Relaxed surfaces of KNO3 (Pnma)

Miller indices refer to the conventional cell with roughly a = 6.4 Å, b = 5.4 Å, c = 9.2 Å. A slab's termination, or an adsorbate's site, needn't be the most stable one. Unless it was free, the lattice is the bulk crystal's, which may come from another functional.

A (101) slab (12 K, 12 N and 36 O atoms), relaxed in r2SCAN+rVV10:
60
Lattice="5.3871 0 0 0 10.9571 0 0 0 29.8055" pbc="T T F"
O 2.953 5.888 7.826
O 5.128 5.888 7.826
N 4.04 5.354 8.129
K 1.347 3.623 8.306
O 4.04 4.246 8.741
O 0.261 1.101 8.76
O 2.433 1.101 8.76
N 1.347 0.548 9.041
K 1.347 7.763 9.01
O 1.347 10.387 9.632
O 4.04 8.105 9.904
N 4.04 7.073 10.615
K 4.04 10.786 10.633
O 1.347 3.335 10.985
O 2.954 6.549 10.961
O 5.127 6.549 10.961
N 1.347 2.246 11.61
K 4.04 4.005 11.568
O 0.261 1.711 11.933
O 2.433 1.711 11.933
O 2.954 9.236 12.791
O 5.127 9.236 12.791
N 4.04 8.717 13.143
K 1.347 6.949 13.213
O 0.26 4.409 13.815
O 2.433 4.409 13.815
O 4.04 7.666 13.829
K 1.347 0.176 14.037
N 1.347 3.88 14.153
O 1.347 2.837 14.849
O 4.04 0.505 14.957
N 4.04 10.419 15.652
K 4.04 3.166 15.768
O 1.347 6.633 15.976
O 2.954 9.89 15.991
O 5.127 9.89 15.991
K 4.04 7.35 16.592
N 1.347 5.582 16.662
O 0.261 5.063 17.015
O 2.433 5.063 17.015
O 2.954 1.631 17.872
O 5.127 1.631 17.872
N 4.04 1.096 18.195
K 1.347 10.294 18.238
O 4.04 0.007 18.82
O 0.26 7.75 18.844
O 2.433 7.75 18.844
K 1.347 3.513 19.173
N 1.347 7.226 19.191
O 1.347 6.195 19.901
O 4.04 3.912 20.174
N 4.04 2.794 20.765
K 4.04 6.536 20.796
O 2.954 2.241 21.046
O 5.126 2.241 21.046
O 1.347 10.053 21.065
K 4.04 10.677 21.5
N 1.347 8.945 21.677
O 0.259 8.411 21.98
O 2.434 8.411 21.98

A (100) slab (8 K, 8 N and 24 O atoms), relaxed in r2SCAN+rVV10:
40
Lattice="5.3871 0 0 0 9.1345 0 0 0 26.4852" pbc="T T F"
O 1.347 1.045 7.882
N 1.347 2.3 7.877
O 0.26 2.929 7.886
O 2.433 2.929 7.886
K 4.04 0.88 8.726
K 1.347 5.261 8.825
O 2.954 7.472 9.536
O 5.127 7.472 9.536
O 4.04 5.592 9.596
N 4.04 6.846 9.564
O 0.261 1.707 10.879
O 2.433 1.707 10.879
N 1.347 2.332 10.893
O 1.347 3.587 10.951
K 1.347 8.389 11.665
K 4.04 3.804 11.806
O 2.954 6.278 12.593
O 5.127 6.278 12.593
N 4.04 6.907 12.597
O 4.04 8.16 12.582
O 1.347 0.974 13.903
N 1.347 2.228 13.888
O 0.26 2.856 13.892
O 2.433 2.856 13.892
K 1.347 5.33 14.679
K 4.04 0.745 14.82
O 4.04 5.548 15.534
N 4.04 6.803 15.592
O 2.954 7.427 15.606
O 5.126 7.427 15.606
O 0.26 1.662 16.95
O 2.433 1.662 16.95
N 1.347 2.288 16.921
O 1.347 3.543 16.889
K 4.04 3.873 17.661
K 1.347 8.254 17.759
O 2.954 6.205 18.599
O 5.127 6.205 18.599
N 4.04 6.835 18.608
O 4.04 8.09 18.603

A (201) slab (16 K, 16 N and 48 O atoms), relaxed in r2SCAN+rVV10:
80
Lattice="5.3871 0 0 0 19.2452 0 0 0 27.7373" pbc="T T F"
O 0.26 2.049 7.884
O 2.433 2.049 7.884
K 1.347 4.575 8.019
N 1.347 1.45 8.077
O 2.953 6.9 8.14
O 5.128 6.9 8.14
N 4.04 6.308 8.304
O 1.347 0.262 8.484
O 4.04 5.086 8.627
K 4.04 0.386 9.328
K 1.347 8.406 9.745
O 1.347 3.641 10.582
O 4.04 8.517 10.716
O 0.261 12.612 10.68
O 2.433 12.612 10.68
N 1.347 12.003 10.801
N 1.347 2.435 10.93
K 1.347 15.146 10.917
O 2.954 17.45 10.876
O 5.127 17.45 10.876
O 0.26 1.838 11.117
O 2.433 1.838 11.117
N 4.04 7.335 11.132
O 1.347 10.769 11.068
N 4.04 16.862 11.089
K 4.04 4.131 11.289
O 2.954 6.74 11.33
O 5.127 6.74 11.33
O 4.04 15.672 11.492
K 4.04 10.885 12.143
K 1.347 18.997 12.628
O 1.347 14.124 13.403
O 0.26 3.913 13.603
O 2.434 3.913 13.603
K 1.347 6.519 13.593
O 4.04 19.028 13.561
N 1.347 12.913 13.74
N 1.347 3.312 13.787
O 2.954 8.833 13.817
O 5.126 8.833 13.817
O 0.261 12.315 13.92
O 2.433 12.315 13.92
N 4.04 8.235 13.997
N 4.04 17.836 13.951
K 4.04 14.629 14.145
O 2.954 17.235 14.135
O 5.127 17.235 14.135
O 1.347 2.12 14.176
O 4.04 7.024 14.334
K 4.04 2.151 15.109
K 1.347 10.263 15.595
O 1.347 5.476 16.245
O 0.26 14.408 16.407
O 2.433 14.408 16.407
K 1.347 17.017 16.448
O 2.954 0.065 16.62
O 5.127 0.065 16.62
N 1.347 4.286 16.649
N 1.347 13.813 16.605
O 4.04 10.379 16.669
K 4.04 6.002 16.821
N 4.04 18.713 16.807
O 0.26 3.698 16.861
O 2.433 3.698 16.861
N 4.04 9.145 16.936
O 1.347 12.631 17.021
O 2.954 8.536 17.057
O 5.126 8.536 17.057
O 4.04 17.507 17.155
K 4.04 12.742 17.992
K 1.347 1.517 18.409
O 1.347 16.062 19.111
O 4.04 1.641 19.254
N 1.347 14.84 19.433
O 0.259 14.248 19.597
O 2.434 14.248 19.597
N 4.04 0.452 19.661
K 4.04 16.573 19.718
O 2.954 19.099 19.853
O 5.127 19.099 19.853

A (210) slab (16 K, 16 N and 48 O atoms), relaxed in r2SCAN+rVV10:
80
Lattice="9.1345 0 0 0 12.3572 0 0 0 24.8298" pbc="T T F"
O 7.501 2.851 7.788
O 6.201 9.029 7.788
K 5.379 1.055 7.983
K 8.323 7.234 7.983
O 1.616 5.876 8.086
O 2.951 12.054 8.086
N 6.852 3.81 8.268
N 6.85 9.989 8.268
O 5.608 3.759 8.351
O 8.094 9.937 8.351
O 1.067 0.632 8.643
N 2.309 0.65 8.583
N 2.258 6.828 8.583
O 3.5 6.81 8.643
O 7.468 4.828 8.69
O 6.234 11.007 8.69
O 2.941 1.659 9.02
O 1.627 7.838 9.02
K 0.799 3.441 9.111
K 3.769 9.62 9.111
K 5.29 5.695 10.399
K 8.412 11.874 10.399
O 6.297 1.379 10.484
O 7.405 7.558 10.484
O 2.851 4.345 10.799
O 1.716 10.524 10.799
O 8.178 2.358 10.949
O 5.524 8.537 10.949
N 6.926 2.36 10.955
N 6.776 8.539 10.955
O 0.979 5.363 11.215
O 3.589 11.541 11.215
N 2.233 5.329 11.27
N 2.335 11.508 11.27
O 6.297 3.324 11.45
O 7.404 9.503 11.45
K 3.819 1.949 11.722
K 0.748 8.127 11.722
O 1.702 0.107 11.775
O 2.866 6.286 11.775
K 8.386 4.23 13.107
O 6.269 6.072 13.055
K 5.315 10.408 13.107
O 7.433 12.25 13.055
O 1.73 2.854 13.38
O 2.837 9.033 13.38
O 5.546 0.816 13.615
N 6.8 0.849 13.56
N 6.902 7.028 13.56
O 8.156 6.994 13.615
N 2.359 3.819 13.875
O 3.611 3.82 13.88
O 0.957 9.999 13.88
N 2.208 9.997 13.875
O 7.419 1.833 14.031
O 6.283 8.012 14.031
O 1.729 4.8 14.346
O 2.838 10.978 14.346
K 0.723 0.483 14.43
K 3.845 6.662 14.43
K 5.366 2.738 15.719
K 8.336 8.916 15.719
O 7.508 4.519 15.81
O 6.194 10.698 15.81
O 2.9 1.35 16.14
O 1.667 7.529 16.14
O 5.634 5.547 16.187
N 6.876 5.529 16.247
N 6.825 11.707 16.247
O 8.068 11.726 16.187
O 1.041 2.42 16.479
O 3.527 8.599 16.479
N 2.285 2.369 16.562
N 2.282 8.547 16.562
O 6.184 0.303 16.744
O 7.518 6.481 16.744
K 0.812 5.123 16.847
K 3.755 11.302 16.847
O 2.934 3.328 17.042
O 1.634 9.507 17.042

A (201) slab (16 K, 16 N and 48 O atoms), relaxed in r2SCAN+rVV10:
80
Lattice="5.3871 0 0 0 19.2452 0 0 0 26.6262" pbc="T T F"
K 1.347 6.572 8.167
O 4.04 6.436 8.473
O 0.261 10.746 8.545
O 2.433 10.746 8.545
O 1.347 1.845 8.707
N 1.347 10.158 8.71
K 1.347 13.313 8.872
N 1.347 0.627 9.039
N 4.04 5.303 9.036
O 1.347 8.939 9.073
O 2.954 15.506 9.062
O 5.126 15.506 9.062
O 0.262 0.026 9.214
O 2.431 0.026 9.214
N 4.04 14.911 9.2
O 2.956 4.743 9.303
O 5.125 4.743 9.303
K 4.04 2.11 9.5
O 4.04 13.669 9.468
K 4.04 9.098 10.102
K 1.347 17.132 10.575
O 1.347 12.307 11.375
O 2.953 6.893 11.568
O 5.128 6.893 11.568
K 1.347 4.552 11.694
N 1.347 11.086 11.651
O 4.04 17.211 11.734
O 0.26 2.008 11.78
O 2.434 2.008 11.78
N 4.04 6.318 11.82
O 0.261 10.476 11.8
O 2.433 10.476 11.8
N 1.347 1.405 11.967
N 4.04 16.005 12.065
K 4.04 12.805 12.165
O 2.953 15.396 12.223
O 5.127 15.396 12.223
O 4.04 5.159 12.301
O 1.347 0.221 12.368
K 4.04 0.225 13.224
K 1.347 8.446 13.402
O 1.347 3.512 14.326
O 4.04 8.45 14.258
O 0.26 12.521 14.403
O 2.434 12.521 14.403
K 1.347 15.111 14.461
N 1.347 11.911 14.561
N 4.04 7.266 14.659
N 1.347 2.353 14.806
O 2.953 6.663 14.847
O 5.127 6.663 14.847
O 2.954 17.44 14.826
O 5.126 17.44 14.826
K 4.04 4.119 14.932
O 1.347 10.706 14.892
N 4.04 16.831 14.976
O 0.259 1.779 15.058
O 2.434 1.779 15.058
O 4.04 15.609 15.251
K 4.04 10.784 16.051
K 1.347 18.818 16.524
K 1.347 6.561 17.126
O 1.347 14.248 17.158
O 0.262 3.928 17.324
O 2.431 3.928 17.324
O 2.956 8.645 17.412
O 5.125 8.645 17.412
N 1.347 13.005 17.426
N 1.347 3.368 17.59
N 4.04 8.044 17.587
O 0.261 12.41 17.564
O 2.433 12.41 17.564
O 4.04 18.977 17.553
K 4.04 14.603 17.754
O 4.04 6.826 17.919
N 4.04 17.758 17.916
O 2.954 17.171 18.081
O 5.126 17.171 18.081
O 1.347 2.235 18.153
K 4.04 2.099 18.459

A (100) slab (12 K, 12 N and 36 O atoms), relaxed in r2SCAN+rVV10 with the first 28 atoms held:
60
Lattice="5.3871 0 0 0 9.1345 0 0 0 32.5366" pbc="T T F"
O 4.04 8.143 12.631
O 2.954 6.261 12.654
O 5.127 6.261 12.654
N 4.04 6.889 12.654
N 1.347 2.245 13.831
O 0.261 2.873 13.832
O 2.433 2.873 13.832
O 1.347 0.992 13.854
K 1.347 5.33 14.725
K 4.04 0.762 14.785
O 4.04 5.559 15.656
N 4.04 6.813 15.68
O 2.954 7.441 15.679
O 5.127 7.441 15.679
O 0.261 1.694 16.857
O 2.433 1.694 16.857
N 1.347 2.322 16.857
O 1.347 3.576 16.88
K 4.04 3.805 17.811
K 1.347 8.372 17.751
O 2.954 6.261 18.705
O 5.127 6.261 18.705
N 4.04 6.889 18.705
O 4.04 8.143 18.682
O 1.347 0.992 19.906
N 1.347 2.245 19.883
O 0.261 2.873 19.883
O 2.433 2.873 19.883
O 1.347 1.055 7.846
N 1.347 2.31 7.845
O 0.26 2.94 7.857
O 2.434 2.94 7.857
K 4.04 0.887 8.698
K 1.347 5.269 8.803
O 2.954 7.48 9.544
O 5.127 7.48 9.544
O 4.04 5.6 9.604
N 4.04 6.855 9.573
O 0.261 1.693 10.85
O 2.433 1.693 10.85
N 1.347 2.317 10.857
O 1.347 3.573 10.901
K 1.347 8.376 11.678
K 4.04 3.804 11.772
K 1.347 5.331 20.765
K 4.04 0.759 20.859
O 4.04 5.562 21.636
N 4.04 6.817 21.68
O 2.954 7.442 21.687
O 5.126 7.442 21.687
O 1.347 3.535 22.933
O 0.26 1.654 22.992
O 2.433 1.654 22.992
N 1.347 2.28 22.964
K 4.04 3.866 23.733
K 1.347 8.248 23.839
O 2.954 6.195 24.68
O 5.127 6.195 24.68
N 4.04 6.824 24.691
O 4.04 8.079 24.691

A (101) slab (16 K, 16 N and 48 O atoms), relaxed in r2SCAN+rVV10 with the first 26 atoms held:
80
Lattice="5.3871 0 0 0 10.9571 0 0 0 34.8502" pbc="T T F"
K 1.347 0.183 14.038
N 1.347 3.868 14.153
O 4.04 0.506 14.94
O 1.347 2.836 14.865
N 4.04 10.431 15.652
K 4.04 3.159 15.768
O 1.347 6.661 15.96
O 2.954 9.907 15.998
O 5.127 9.907 15.998
N 1.347 5.603 16.634
K 4.04 7.366 16.61
O 0.261 5.079 16.981
O 2.433 5.079 16.981
O 2.954 1.604 17.87
O 5.127 1.604 17.87
N 4.04 1.081 18.217
K 1.347 10.275 18.24
O 4.04 0.023 18.89
O 0.261 7.734 18.852
O 2.433 7.734 18.852
K 1.347 3.525 19.082
N 1.347 7.21 19.198
O 1.347 6.178 19.91
O 4.04 3.848 19.985
N 4.04 2.816 20.697
K 4.04 6.501 20.813
O 2.953 5.88 7.832
O 5.128 5.88 7.832
N 4.04 5.345 8.133
K 1.347 3.613 8.303
O 4.04 4.234 8.738
O 0.261 1.091 8.764
O 2.433 1.091 8.764
N 1.347 0.539 9.045
K 1.347 7.758 9.013
O 1.347 10.379 9.639
O 4.04 8.105 9.91
N 4.04 7.068 10.614
K 4.04 10.782 10.638
O 1.347 3.329 10.979
O 2.954 6.543 10.957
O 5.127 6.543 10.957
N 1.347 2.243 11.609
K 4.04 3.999 11.562
O 0.261 1.71 11.935
O 2.433 1.71 11.935
O 2.954 9.233 12.794
O 5.127 9.233 12.794
N 4.04 8.716 13.148
K 1.347 6.942 13.205
O 0.26 4.392 13.809
O 2.433 4.392 13.809
O 4.04 7.666 13.837
O 2.954 2.292 21.041
O 5.127 2.292 21.041
O 1.347 9.975 21.013
K 4.04 10.699 21.646
N 1.347 8.925 21.702
O 0.26 8.408 22.056
O 2.433 8.408 22.056
O 2.954 4.974 22.915
O 5.127 4.974 22.915
N 4.04 4.441 23.241
K 1.347 2.685 23.288
O 0.26 0.141 23.893
O 2.433 0.141 23.893
O 4.04 3.354 23.871
K 1.347 6.859 24.212
N 1.347 10.573 24.236
O 1.347 9.536 24.94
O 4.04 7.262 25.211
N 4.04 6.145 25.805
K 4.04 9.883 25.837
O 1.347 2.45 26.112
O 2.955 5.593 26.087
O 5.126 5.593 26.087
K 4.04 3.071 26.548
N 1.347 1.339 26.718
O 0.259 0.804 27.018
O 2.434 0.804 27.018

A (210) slab (24 K, 24 N and 72 O atoms), relaxed in r2SCAN+rVV10 with the first 40 atoms held:
120
Lattice="9.1345 0 0 0 12.3572 0 0 0 30.1059" pbc="T T F"
K 8.372 4.249 13.101
O 6.261 6.117 13.056
K 5.33 10.427 13.101
O 7.441 12.296 13.056
O 1.694 2.864 13.348
O 2.873 9.043 13.348
O 5.559 0.875 13.608
N 6.813 0.886 13.588
N 6.889 7.065 13.588
O 8.143 7.053 13.608
N 2.322 3.811 13.88
O 3.576 3.822 13.86
O 0.992 10.001 13.86
N 2.245 9.99 13.88
O 7.441 1.833 14.12
O 6.261 8.011 14.12
K 0.762 0.448 14.367
O 1.694 4.758 14.412
K 3.805 6.627 14.367
O 2.873 10.937 14.412
K 5.33 2.767 15.739
O 7.441 4.636 15.694
K 8.372 8.946 15.739
O 6.261 10.814 15.694
O 2.873 1.382 15.986
O 1.694 7.561 15.986
O 5.559 5.572 16.246
N 6.813 5.583 16.226
N 6.889 11.762 16.226
O 8.143 11.75 16.246
O 0.992 2.341 16.498
N 2.245 2.329 16.518
N 2.322 8.508 16.518
O 3.576 8.519 16.498
O 6.261 0.351 16.758
O 7.441 6.53 16.758
O 2.873 3.277 17.05
K 0.762 5.145 17.005
O 1.694 9.455 17.05
K 3.805 11.324 17.005
O 7.495 2.84 7.789
O 6.207 9.019 7.789
K 5.372 1.045 7.981
K 8.33 7.224 7.981
O 1.62 5.858 8.085
O 2.947 12.037 8.085
N 6.85 3.8 8.271
N 6.852 9.979 8.271
O 5.606 3.751 8.358
O 8.096 9.93 8.358
O 1.06 0.615 8.633
N 2.303 0.632 8.579
N 2.264 6.811 8.579
O 3.507 6.793 8.633
O 7.469 4.817 8.693
O 6.233 10.996 8.693
O 2.932 1.642 9.019
O 1.635 7.82 9.019
K 0.79 3.421 9.112
K 3.777 9.6 9.112
K 5.297 5.695 10.401
K 8.405 11.874 10.401
O 6.287 1.388 10.474
O 7.415 7.566 10.474
O 2.85 4.342 10.767
O 1.718 10.521 10.767
N 6.916 2.359 10.963
O 8.168 2.354 10.967
O 5.533 8.532 10.967
N 6.786 8.537 10.963
O 0.976 5.345 11.213
O 3.591 11.524 11.213
N 2.23 5.316 11.255
N 2.337 11.495 11.255
O 6.287 3.318 11.468
O 7.414 9.497 11.468
K 3.808 1.95 11.723
K 0.759 8.129 11.723
O 1.704 0.092 11.766
O 2.863 6.27 11.766
O 6.271 3.123 18.34
O 7.431 9.302 18.34
K 8.375 1.265 18.383
K 5.326 7.444 18.383
O 2.847 6.076 18.638
O 1.72 12.254 18.638
O 8.159 4.048 18.893
N 6.904 4.078 18.851
O 5.543 10.227 18.893
N 6.798 10.257 18.851
N 2.349 0.857 19.143
O 3.601 0.862 19.139
O 0.966 7.04 19.139
N 2.218 7.035 19.143
O 6.285 5.052 19.339
O 7.417 11.23 19.339
O 1.72 1.828 19.632
O 2.847 8.006 19.632
K 3.838 3.699 19.705
K 0.73 9.878 19.705
K 8.344 5.972 20.994
K 5.357 12.151 20.994
O 7.5 1.574 21.087
O 6.202 7.752 21.087
O 1.666 4.577 21.413
O 2.902 10.755 21.413
O 5.627 2.6 21.473
N 6.87 2.583 21.527
N 6.832 8.762 21.527
O 8.074 8.779 21.473
O 3.529 5.642 21.747
O 1.039 11.821 21.747
N 2.285 5.594 21.835
N 2.282 11.772 21.835
O 7.514 3.536 22.021
O 6.188 9.714 22.021
K 0.805 2.17 22.124
K 3.762 8.348 22.124
O 2.928 0.375 22.317
O 1.64 6.554 22.317
